Relaxed structures: Cmcm Gd3NbO7(100) on F-43m GaSb(110)

1 cell of Gd3NbO7(100) on 3 of GaSb(110), with [001] along [1-1-2]; the film is strained by +0.4% and −0.4% in the plane and +0.5% along its normal. The learned potential PET-MAD placed the film on the substrate, for up to three pairs of terminations. DFT then relaxed up to 6 Å on each side of the interface, with the rest of the substrate held and the rest of the film rigid, and the same atoms of each slab alone.

The strained slab of Cmcm Gd3NbO7(100) alone (30 Gd, 10 Nb and 70 O atoms), relaxed in r2SCAN+rVV10:
110
Lattice="4.3202 6.1097 0 -8.6404 6.1097 0 0 0 32" pbc="T T F"
O -5.372 5.478 6.44
Gd 0.949 3.253 6.796
Gd -4.414 3.73 6.758
O 0.952 5.452 6.796
O -0.94 2.26 6.974
O -2.678 4.386 7.895
O -6.333 8.454 8.142
O -1.516 9.489 8.299
Gd -6.068 6.069 8.42
O 0.992 7.881 8.361
Nb -1.688 2.913 8.6
Nb 0.618 5.974 8.572
O 0.009 4.007 8.687
O -3.807 11.253 8.659
O -4.08 6.886 8.875
Gd -3.745 9.023 8.868
O -0.89 6.491 9.564
O 1.795 5.423 9.885
O -0.708 1.928 10.02
Gd 1.427 2.975 10.249
Gd -0.437 8.777 10.197
O -2.652 3.562 10.317
Gd -2.935 5.815 10.351
Gd 3.983 5.845 10.52
O -5.152 4.849 10.774
O -6.866 6.937 10.821
O -2.584 8.481 10.814
O -5.035 9.486 10.779
Gd -1.683 2.812 12.22
O 0.555 3.577 12.238
O -1.705 5.287 12.215
Nb -5.964 5.863 12.214
O -4.296 6.973 12.214
O 0.382 8.123 12.248
O -3.327 10.885 12.248
O 2.726 6.573 12.269
Nb -3.812 8.907 12.272
Gd 0.505 5.876 12.511
O -5.046 4.899 13.694
O -6.896 6.849 13.7
O -2.603 8.345 13.692
O -5.019 9.509 13.698
Gd 3.891 5.779 13.98
Gd -2.877 5.972 13.978
Gd 1.443 2.916 14.238
Gd -0.429 8.835 14.234
O -0.727 1.842 14.523
O -2.579 3.797 14.52
O 1.717 5.292 14.522
O -0.698 6.46 14.52
Nb -1.654 2.823 15.974
O 0.004 3.928 15.972
Gd -5.973 5.871 15.972
Nb 0.506 5.877 15.975
O -3.793 6.606 15.976
O 1.006 7.828 15.978
O -6.077 8.282 15.976
Gd -3.815 8.928 15.974
O -1.548 9.578 15.974
O -3.833 11.252 15.974
O -0.726 1.844 17.428
O -2.576 3.794 17.434
O 1.717 5.29 17.425
O -0.699 6.455 17.432
Gd 1.443 2.917 17.712
Gd -0.429 8.834 17.714
Gd 3.891 5.78 17.968
Gd -2.877 5.971 17.972
O -5.047 4.896 18.257
O -6.899 6.852 18.254
O -2.603 8.347 18.256
O -5.018 9.515 18.254
Gd -1.653 2.816 19.706
O 0.527 3.551 19.709
O -1.756 5.227 19.709
Nb -5.974 5.878 19.708
Gd 0.505 5.873 19.708
O 2.772 6.523 19.708
O -4.317 6.983 19.706
O 0.487 8.197 19.708
Nb -3.814 8.932 19.709
O -3.314 10.883 19.712
O -6.836 6.915 21.122
O -2.529 8.449 21.142
O -5.073 4.9 21.18
O -5.051 9.395 21.171
Gd -2.852 6.12 21.431
Gd 3.769 5.668 21.507
Gd 1.428 2.938 21.711
O 1.568 5.213 21.71
Gd -0.423 8.816 21.668
O -0.692 6.49 21.925
O -2.561 3.9 21.977
O -0.71 1.823 22.066
Gd -5.964 6.019 23.041
O -3.546 11.11 23.043
O -3.881 6.731 23.203
O 1.044 7.852 23.206
Nb -1.642 2.973 23.28
Nb 0.541 5.86 23.379
Gd -3.583 8.953 23.434
O 0.044 3.921 23.554
O -6.361 8.202 23.612
O -1.281 9.485 23.735
O 2.165 5.504 24.282
O -0.436 6.469 24.895
Gd 0.024 8.522 25.04
O -2.246 3.157 25.052
Gd 2.299 3.532 25.137
O -4.4 9.31 25.387

The interface (33 Ga, 30 Gd, 10 Nb, 70 O and 33 Sb atoms), relaxed in r2SCAN+rVV10:
176
Lattice="4.3202 6.1097 0 -8.6404 6.1097 0 0 0 56" pbc="T T F"
Sb -2.166 1.736 7.237
Sb -6.486 7.846 7.237
Sb -2.166 7.846 7.237
Ga -0.007 0.458 8.017
Ga -4.328 6.568 8.017
Ga -0.007 6.568 8.017
Ga -2.155 3.026 9.575
Ga -6.476 9.136 9.575
Ga -2.156 9.136 9.575
Sb -4.317 4.568 9.703
Sb 0.003 4.568 9.703
Sb -4.317 10.677 9.703
Ga 0.003 0.015 11.846
Sb -2.157 1.552 11.81
Ga -4.317 6.124 11.846
Ga 0.003 6.124 11.846
Sb -6.477 7.662 11.81
Sb -2.157 7.662 11.81
Ga -2.16 3.055 13.991
Ga 2.16 3.055 13.991
Sb -4.32 4.582 13.991
Sb 0 4.582 13.991
Ga -2.16 9.165 13.991
Sb -4.32 10.692 13.991
Ga 0 0 16.152
Sb -2.16 1.527 16.152
Ga -4.32 6.11 16.152
Ga 0 6.11 16.152
Sb -6.48 7.637 16.152
Sb -2.16 7.637 16.152
Ga -2.16 3.055 18.312
Ga 2.16 3.055 18.312
Sb -4.32 4.582 18.312
Sb 0 4.582 18.312
Ga -2.16 9.165 18.312
Sb -4.32 10.692 18.312
Ga 0 0 20.472
Sb -2.16 1.527 20.472
Ga -4.32 6.11 20.472
Ga 0 6.11 20.472
Sb -6.48 7.637 20.472
Sb -2.16 7.637 20.472
Ga -2.16 3.055 22.632
Ga 2.16 3.055 22.632
Sb -4.32 4.582 22.632
Sb 0 4.582 22.632
Ga -2.16 9.165 22.632
Sb -4.32 10.692 22.632
Sb -2.176 7.479 24.596
Ga -0.044 0.081 24.747
Sb -2.179 1.613 24.831
Sb -6.459 7.621 24.801
Ga -4.346 5.973 24.919
Ga 0.044 6.083 24.854
Ga -1.982 9.204 26.474
Sb -4.269 10.494 26.733
Ga 2.037 3.061 26.947
Ga -2.167 3.197 26.97
Sb 0.008 4.755 27.202
Sb -4.38 4.68 27.255
Ga -8.425 6.327 28.408
Sb -2.428 7.598 28.49
Sb -1.821 1.579 29.124
Ga -0.025 7.032 29.23
Sb -6.672 8.045 29.401
Ga -4.437 6.886 30.162
Gd -2.388 10.157 30.532
Gd -1.14 4.286 30.601
O -3.101 3.317 30.984
O -0.582 6.517 31.004
O -4.943 5.326 31.089
O -3.341 7.704 31.47
O -3.743 10.867 32.02
O 0.103 3.531 32.148
O -1.281 9.142 32.26
Nb -3.911 4.105 32.434
O -2.32 5.294 32.455
Nb -1.772 7.196 32.471
Gd 0.342 1.123 32.581
Gd 2.524 4.14 32.628
O 2.614 6.355 32.595
O -6.235 8.039 32.64
O -3.017 3.204 33.887
O -4.908 5.042 33.946
O -0.578 6.611 33.903
Gd -0.88 4.279 34.107
O -2.831 7.811 34.056
Gd -2.683 10.148 34.053
Gd -5.075 7.277 34.296
Gd 1.606 7.084 34.366
O -0.508 2.087 34.626
O 1.31 4.625 34.626
O -7.431 6.21 34.603
O -4.875 9.793 34.598
Nb 0.396 1.094 36.094
Nb 2.549 4.144 36.115
Gd -3.968 4.17 36.105
O -1.743 4.882 36.091
O 3.033 6.092 36.082
O -4.035 6.505 36.131
Gd -1.785 7.228 36.132
O 0.455 7.92 36.122
O -6.572 8.301 36.056
O -1.849 9.571 36.088
O -0.544 2.07 37.545
O 1.334 4.731 37.543
O -7.334 6.23 37.539
O -4.891 9.676 37.536
Gd 1.603 7.11 37.824
Gd -5.165 7.303 37.823
Gd -0.845 4.247 38.083
Gd -2.717 10.166 38.078
O -3.015 3.172 38.367
O -4.867 5.128 38.365
O -0.571 6.623 38.367
O -2.986 7.791 38.365
Gd 0.379 1.092 39.817
O 0.276 3.503 39.82
Gd 2.537 4.149 39.819
Nb -3.942 4.154 39.819
O -2.285 5.259 39.816
O 2.52 6.473 39.819
Nb -1.782 7.208 39.819
O -6.081 7.937 39.82
O -1.282 9.159 39.823
O -3.836 10.909 39.819
O -3.014 3.175 41.273
O -4.864 5.125 41.279
O -0.571 6.621 41.27
O -2.987 7.786 41.277
Gd -0.845 4.248 41.557
Gd -2.717 10.165 41.558
Gd 1.603 7.111 41.812
Gd -5.165 7.301 41.817
O -0.546 2.073 42.099
O 1.335 4.736 42.099
O -7.335 6.227 42.101
O -4.891 9.677 42.101
Nb 0.378 1.099 43.553
Gd -3.941 4.147 43.551
Nb 2.539 4.154 43.553
O -1.761 4.882 43.554
O 3.038 6.104 43.557
O -4.044 6.558 43.554
Gd -1.783 7.204 43.553
O 0.484 7.854 43.553
O -6.605 8.314 43.55
O -1.8 9.528 43.552
O -0.471 2.117 45.021
O 1.293 4.606 45.019
O -7.412 6.187 45.02
O -4.854 9.804 45.017
Gd -5.067 7.244 45.36
Gd 1.51 7.166 45.357
Gd -0.921 4.303 45.508
Gd -2.64 10.11 45.506
O -2.989 3.239 45.732
O -4.89 5.059 45.727
O -0.606 6.604 45.741
O -2.953 7.809 45.746
Gd 0.379 1.098 46.873
Gd 2.539 4.151 46.876
O 2.683 6.34 47.01
O -6.239 8.07 47.013
O -2.331 5.306 47.189
O -1.233 9.114 47.188
Nb -3.938 4.154 47.337
Nb -1.772 7.21 47.341
O 0.164 3.535 47.526
O -3.726 10.868 47.526
O -2.89 3.249 48.627
O -4.993 5.051 48.629
O -0.573 6.507 48.628
O -2.965 7.896 48.646
Gd -1.126 4.449 48.844
Gd -2.436 9.961 48.846

The strained slab of Cmcm Gd3NbO7(100) alone (30 Gd, 10 Nb and 70 O atoms), relaxed in r2SCAN+rVV10:
110
Lattice="4.3202 6.1097 0 -8.6404 6.1097 0 0 0 32" pbc="T T F"
Gd -1.105 4.439 6.889
Gd -2.443 9.964 6.888
O -2.897 3.232 7.139
O -4.971 5.061 7.137
O -0.563 6.529 7.143
O -2.981 7.873 7.138
O 0.188 3.521 8.244
O -3.738 10.88 8.243
Nb -3.935 4.147 8.43
Nb -1.774 7.202 8.434
O -2.317 5.294 8.566
O -1.232 9.11 8.567
O 2.655 6.362 8.725
O -6.202 8.043 8.724
Gd 0.386 1.095 8.903
Gd 2.549 4.148 8.906
O -2.995 3.241 10.044
O -4.874 5.053 10.043
O -0.608 6.616 10.045
O -2.942 7.788 10.043
Gd -0.906 4.298 10.269
Gd -2.643 10.107 10.268
Gd 1.534 7.15 10.458
Gd -5.084 7.253 10.458
O -0.463 2.104 10.794
O 1.308 4.605 10.794
O -7.406 6.191 10.792
O -4.856 9.799 10.794
Gd -3.934 4.146 12.179
O -1.717 4.867 12.244
O 3.025 6.102 12.234
Gd -1.774 7.202 12.198
O -6.576 8.3 12.233
O -1.83 9.535 12.242
Nb 0.38 1.088 12.288
Nb 2.542 4.14 12.294
O -4.016 6.498 12.277
O 0.468 7.905 12.277
O -0.537 2.065 13.711
O 1.34 4.726 13.709
O -7.328 6.225 13.705
O -4.885 9.671 13.702
Gd 1.609 7.105 13.99
Gd -5.159 7.298 13.989
Gd -0.838 4.242 14.249
Gd -2.711 10.161 14.245
O -3.008 3.168 14.534
O -4.86 5.124 14.531
O -0.565 6.618 14.533
O -2.979 7.786 14.531
Gd 0.386 1.087 15.983
O 0.282 3.499 15.986
Nb -3.936 4.15 15.985
Gd 2.543 4.145 15.985
O -2.278 5.255 15.982
O 2.526 6.468 15.985
Nb -1.775 7.204 15.985
O -6.074 7.932 15.986
O -1.276 9.154 15.989
O -3.83 10.904 15.985
O -3.008 3.171 17.439
O -4.857 5.12 17.445
O -0.564 6.616 17.436
O -2.98 7.781 17.443
Gd -0.839 4.244 17.723
Gd -2.711 10.16 17.724
Gd 1.609 7.106 17.978
Gd -5.159 7.297 17.983
O -0.54 2.069 18.265
O 1.341 4.731 18.265
O -7.328 6.223 18.267
O -4.885 9.673 18.267
Nb 0.385 1.095 19.719
Gd -3.934 4.142 19.717
Nb 2.545 4.149 19.719
O -1.754 4.877 19.72
O 3.044 6.1 19.723
O -4.038 6.554 19.72
Gd -1.777 7.199 19.719
O 0.49 7.849 19.719
O -6.598 8.31 19.716
O -1.794 9.523 19.718
O -0.465 2.113 21.187
O 1.299 4.602 21.185
O -7.406 6.183 21.186
O -4.848 9.799 21.183
Gd -5.061 7.239 21.526
Gd 1.516 7.162 21.523
Gd -0.914 4.298 21.674
Gd -2.634 10.105 21.672
O -2.982 3.235 21.898
O -4.883 5.054 21.893
O -0.599 6.599 21.907
O -2.946 7.805 21.912
Gd 0.386 1.093 23.039
Gd 2.546 4.146 23.041
O 2.689 6.336 23.176
O -6.233 8.065 23.178
O -2.324 5.301 23.355
O -1.226 9.11 23.354
Nb -3.932 4.15 23.503
Nb -1.766 7.205 23.507
O 0.17 3.531 23.692
O -3.719 10.863 23.692
O -2.884 3.244 24.793
O -4.986 5.046 24.795
O -0.567 6.502 24.794
O -2.959 7.891 24.812
Gd -1.12 4.445 25.01
Gd -2.43 9.956 25.012

The interface (33 Ga, 30 Gd, 10 Nb, 70 O and 33 Sb atoms), relaxed in r2SCAN+rVV10:
176
Lattice="4.3202 6.1097 0 -8.6404 6.1097 0 0 0 56" pbc="T T F"
Sb -2.166 1.736 6.911
Sb -6.486 7.846 6.911
Sb -2.166 7.846 6.911
Ga -0.007 0.458 7.691
Ga -4.328 6.568 7.691
Ga -0.007 6.568 7.691
Ga -2.155 3.026 9.248
Ga -6.476 9.136 9.248
Ga -2.156 9.136 9.248
Sb -4.317 4.568 9.376
Sb 0.003 4.568 9.376
Sb -4.317 10.677 9.376
Ga 0.003 0.015 11.519
Sb -2.157 1.552 11.483
Ga -4.317 6.124 11.519
Ga 0.003 6.124 11.519
Sb -6.477 7.662 11.483
Sb -2.157 7.662 11.483
Ga -2.16 3.055 13.665
Ga 2.16 3.055 13.665
Sb -4.32 4.582 13.665
Sb 0 4.582 13.665
Ga -2.16 9.165 13.665
Sb -4.32 10.692 13.665
Ga 0 0 15.825
Sb -2.16 1.527 15.825
Ga -4.32 6.11 15.825
Ga 0 6.11 15.825
Sb -6.48 7.637 15.825
Sb -2.16 7.637 15.825
Ga -2.16 3.055 17.985
Ga 2.16 3.055 17.985
Sb -4.32 4.582 17.985
Sb 0 4.582 17.985
Ga -2.16 9.165 17.985
Sb -4.32 10.692 17.985
Ga 0 0 20.145
Sb -2.16 1.527 20.145
Ga -4.32 6.11 20.145
Ga 0 6.11 20.145
Sb -6.48 7.637 20.145
Sb -2.16 7.637 20.145
Ga -2.16 3.055 22.305
Ga 2.16 3.055 22.305
Sb -4.32 4.582 22.305
Sb 0 4.582 22.305
Ga -2.16 9.165 22.305
Sb -4.32 10.692 22.305
Ga -0.007 0.011 24.436
Sb -2.131 7.616 24.444
Sb -2.164 1.53 24.451
Ga -4.322 6.119 24.459
Ga 0.02 6.064 24.525
Sb -6.492 7.656 24.478
Ga 2.064 3.114 26.617
Sb -4.277 4.494 26.593
Ga -2.174 9.092 26.625
Sb -4.325 10.624 26.55
Ga -2.082 2.956 26.667
Sb -0.053 4.681 26.799
Ga -4.168 6.627 28.091
Ga -0.055 0.383 28.235
Sb -6.425 7.704 28.83
Sb -2.099 1.762 29.014
Ga 0.038 6.308 29.038
Sb -2.139 7.995 29.058
O -0.008 5.308 30.644
Gd -3.033 5.464 31.022
O -3.458 3.331 31.323
Gd 1.119 3.432 31.299
O -0.693 2.457 31.75
O -1.613 7.107 31.809
O -4.393 6.278 32.413
O -4.603 11.036 32.468
Nb -0.325 6.106 32.64
Nb -2.297 2.763 32.679
O 1.362 7.018 32.66
O -6.532 8.103 32.669
O -1.837 4.736 32.783
Gd -6.71 5.715 32.907
O -2.29 9.673 32.914
Gd -4.333 8.844 32.959
O 0.892 4.518 33.265
Gd 2.858 5.845 34.119
O -1.211 2.05 34.338
O -3.457 3.336 34.265
Gd -3.221 5.646 34.431
O -0.904 6.578 34.414
Gd 0.963 2.583 34.582
Gd -1.294 8.928 34.667
O -7.871 6.281 34.844
O -3.561 7.857 34.929
O -5.399 9.795 34.905
O -5.421 5.292 34.955
Gd -2.311 2.681 36.275
O 0.019 3.546 36.32
O 2.002 6.395 36.313
O -2.396 5.038 36.425
Nb -6.682 5.787 36.389
O -6.187 7.725 36.363
Nb -4.537 8.865 36.401
O -2.851 9.966 36.37
O -0.225 8.168 36.475
Gd -0.206 5.852 36.609
O -5.46 5.259 37.837
O -7.915 6.353 37.831
O -3.577 7.916 37.835
O -5.481 9.806 37.829
Gd 1.014 2.646 38.115
Gd -1.424 8.963 38.117
Gd -3.308 5.701 38.375
Gd 2.897 5.909 38.371
O -1.136 2.203 38.657
O -3.597 3.297 38.66
O 0.748 4.864 38.657
O -1.159 6.751 38.659
Nb -2.362 2.75 40.111
O -1.873 4.681 40.109
Gd -6.69 5.803 40.109
Nb -0.203 5.805 40.112
O -4.382 6.51 40.113
O 1.47 6.926 40.115
O -6.723 8.104 40.113
Gd -4.527 8.857 40.111
O -2.33 9.615 40.111
O -4.67 11.211 40.111
O -1.14 2.204 41.571
O -3.595 3.298 41.565
O 0.743 4.861 41.569
O -1.16 6.751 41.562
Gd -3.306 5.701 41.849
Gd 2.896 5.908 41.851
Gd 1.013 2.646 42.109
Gd -1.423 8.963 42.105
O -5.456 5.258 42.391
O -7.917 6.352 42.394
O -3.573 7.919 42.391
O -5.479 9.806 42.393
Gd -2.37 2.748 43.843
O -0.061 3.455 43.847
O -2.403 5.049 43.846
Nb -6.682 5.805 43.845
Gd -0.207 5.802 43.845
O 1.99 6.56 43.845
O -6.193 7.736 43.843
O -0.35 8.156 43.845
Nb -4.523 8.86 43.846
O -2.85 9.981 43.849
O -5.454 5.275 45.307
O -7.904 6.293 45.317
O -3.62 7.875 45.307
O -5.389 9.85 45.313
Gd 0.933 2.713 45.605
Gd -1.326 8.884 45.576
Gd 2.846 5.941 45.791
O -1.187 2.136 45.983
O 0.776 4.902 46.004
Gd -3.216 5.639 45.997
O -3.547 3.321 46.058
O -1.145 6.723 46.067
Gd -6.577 5.905 47.172
Gd -4.585 8.729 47.176
O -6.631 8.062 47.321
O -1.686 4.563 47.463
O 1.508 6.888 47.458
Nb -2.238 2.734 47.605
Nb -0.152 5.702 47.612
O -4.474 6.528 47.61
O -2.335 9.611 47.598
O -4.654 11.226 47.821
O -1.088 2.02 48.907
O -3.631 3.161 48.874
O 0.891 4.868 48.937
O -1.035 6.879 48.869
Gd 2.674 6.058 49.104
Gd -1.237 8.841 49.21

The strained slab of Cmcm Gd3NbO7(100) alone (30 Gd, 10 Nb and 70 O atoms), relaxed in r2SCAN+rVV10:
110
Lattice="4.3202 6.1097 0 -8.6404 6.1097 0 0 0 32" pbc="T T F"
O -0.225 5.304 6.827
Gd -2.664 5.514 6.912
O -3.097 3.4 6.972
Gd 1.421 3.791 7.392
O -0.451 2.549 7.819
O -1.617 7.325 7.98
O -5.248 10.655 8.049
O -4.253 6.307 8.217
Nb -2.151 2.777 8.485
O 1.471 7.027 8.452
O -6.497 8.091 8.524
Nb -0.252 6.196 8.553
O -1.798 4.764 8.759
Gd -4.314 8.766 8.839
O -2.425 9.855 8.813
Gd -6.364 5.824 8.872
O 0.9 4.614 9.364
O -3.466 3.298 10.027
Gd 2.869 5.808 10.008
O -1.234 1.996 10.252
Gd -3.132 5.613 10.343
Gd 0.898 2.549 10.422
O -0.874 6.538 10.386
Gd -1.272 8.848 10.434
O -7.829 6.223 10.647
O -5.345 5.317 10.839
O -3.54 7.81 10.812
O -5.32 9.788 10.767
Gd -2.328 2.647 12.142
O 0.025 3.506 12.189
O 2.018 6.347 12.163
O -6.203 7.709 12.2
O -2.827 9.942 12.217
O -2.374 4.97 12.314
Nb -6.681 5.744 12.257
O -0.232 8.187 12.303
Nb -4.535 8.825 12.256
Gd -0.186 5.81 12.465
O -5.447 5.233 13.694
O -7.902 6.327 13.688
O -3.564 7.89 13.692
O -5.468 9.779 13.685
Gd 1.027 2.62 13.972
Gd -1.411 8.936 13.973
Gd -3.295 5.674 14.232
Gd 2.91 5.882 14.227
O -1.123 2.176 14.514
O -3.584 3.271 14.517
O 0.761 4.838 14.514
O -1.146 6.725 14.516
Nb -2.349 2.724 15.968
O -1.86 4.655 15.965
Gd -6.677 5.777 15.966
Nb -0.19 5.778 15.969
O -4.369 6.483 15.969
O 1.483 6.899 15.972
O -6.71 8.078 15.969
Gd -4.514 8.83 15.968
O -2.317 9.588 15.968
O -4.657 11.184 15.968
O -1.127 2.178 17.428
O -3.582 3.272 17.422
O 0.756 4.835 17.426
O -1.147 6.724 17.419
Gd -3.293 5.675 17.706
Gd 2.909 5.882 17.707
Gd 1.026 2.62 17.966
Gd -1.41 8.937 17.961
O -5.443 5.231 18.248
O -3.559 7.892 18.248
O -5.466 9.779 18.25
O -7.904 6.325 18.25
Gd -2.357 2.722 19.7
O -0.048 3.428 19.703
O -2.39 5.023 19.703
Nb -6.669 5.779 19.702
Gd -0.193 5.776 19.702
O 2.003 6.534 19.701
O -6.18 7.71 19.699
O -0.336 8.129 19.702
Nb -4.51 8.833 19.702
O -2.837 9.954 19.706
O -5.441 5.249 21.163
O -7.891 6.266 21.174
O -3.607 7.848 21.164
O -5.376 9.824 21.17
Gd -1.313 8.858 21.432
Gd 0.946 2.686 21.462
Gd 2.859 5.915 21.648
O -1.174 2.109 21.839
O -3.534 3.295 21.915
O 0.789 4.876 21.861
Gd -3.203 5.612 21.854
O -1.132 6.697 21.923
Gd -6.564 5.879 23.029
Gd -4.572 8.702 23.033
O -6.618 8.036 23.178
O -1.673 4.536 23.319
O 1.521 6.862 23.315
Nb -2.225 2.707 23.461
Nb -0.139 5.675 23.469
O -4.461 6.502 23.466
O -2.322 9.584 23.454
O -4.641 11.2 23.678
O -3.618 3.135 24.731
O -1.022 6.853 24.725
O -1.075 1.993 24.764
O 0.904 4.842 24.794
Gd 2.687 6.032 24.961
Gd -1.224 8.815 25.067
